Relaxed structures: R3m GeTe(11-20) on F-43m NbFeSb(110)

1 cell of GeTe(11-20) on 1 of NbFeSb(110), with [1-10-1] along [1-10]; the film is strained by +0.1% and −4.8% in the plane and +1.6% along its normal. The learned potential PET-MAD placed the film on the substrate, for up to three pairs of terminations. DFT then relaxed up to 6 Å on each side of the interface, with the rest of the substrate held and the rest of the film rigid, and the same atoms of each slab alone.

The interface (11 Fe, 11 Ge, 11 Nb, 11 Sb and 11 Te atoms), relaxed in r2SCAN+rVV10:
55
Lattice="4.1792 0 0 0 5.9102 0 0 0 57.6" pbc="T T F"
Sb 4.176 3.039 6.604
Nb 4.178 0.054 6.896
Fe 2.092 1.48 6.957
Nb 2.09 2.962 8.798
Sb 2.09 0.003 8.934
Fe 0 4.489 8.864
Sb 4.178 2.97 10.935
Nb 0.001 0.015 10.993
Fe 2.089 1.488 11.002
Sb 2.09 0 13.057
Nb 2.09 2.955 13.057
Fe 0 4.433 13.057
Nb 0 0 15.146
Fe 2.09 1.478 15.146
Sb 0 2.955 15.146
Sb 2.09 0 17.236
Nb 2.09 2.955 17.236
Fe 0 4.433 17.236
Nb 0 0 19.326
Fe 2.09 1.478 19.326
Sb 0 2.955 19.326
Sb 2.09 0 21.415
Nb 2.09 2.955 21.415
Fe 0 4.433 21.415
Fe 2.089 1.462 23.511
Sb 4.178 2.944 23.503
Nb 4.178 5.897 23.498
Nb 2.089 2.906 25.603
Fe 4.175 4.423 25.599
Sb 2.086 5.87 25.576
Fe 2.086 1.424 27.647
Sb 0.001 2.96 27.708
Nb 4.175 5.846 27.674
Ge 2.122 2.708 29.746
Te 2.062 5.718 29.704
Te 0.02 2.733 31.972
Ge 0.138 5.543 32.107
Ge 2.244 2.593 34.015
Te 2.14 5.682 34.057
Te 0.024 2.711 36.228
Ge 0.269 5.574 36.226
Ge 2.358 2.619 38.347
Te 2.113 5.666 38.349
Te 0.024 2.711 40.469
Ge 0.269 5.574 40.468
Ge 2.358 2.619 42.588
Te 2.113 5.666 42.59
Te 0.024 2.711 44.711
Ge 0.269 5.574 44.709
Ge 2.236 2.508 46.683
Te 2.133 5.7 46.784
Te 4.165 2.752 48.946
Ge 0.083 5.59 49.179
Ge 2.103 2.526 50.797
Te 2.109 5.729 51.083

The strained slab of R3m GeTe(11-20) alone (11 Ge and 11 Te atoms), relaxed in r2SCAN+rVV10:
22
Lattice="4.1792 0 0 0 5.9102 0 0 0 34.56" pbc="T T F"
Te 2.056 5.597 6.667
Ge 2.05 2.358 6.939
Ge 0.042 5.457 8.584
Te 4.116 2.615 8.791
Te 2.086 5.549 10.93
Ge 2.198 2.353 11.068
Te 4.173 2.577 13.041
Ge 0.239 5.44 13.039
Ge 2.328 2.485 15.16
Te 2.084 5.532 15.162
Te 4.173 2.577 17.283
Ge 0.239 5.44 17.281
Ge 2.328 2.485 19.402
Te 2.084 5.532 19.404
Te 4.173 2.577 21.524
Ge 0.239 5.44 21.523
Ge 2.206 2.374 23.497
Te 2.103 5.566 23.597
Te 4.136 2.618 25.759
Ge 0.053 5.456 25.993
Ge 2.073 2.392 27.611
Te 2.079 5.595 27.896
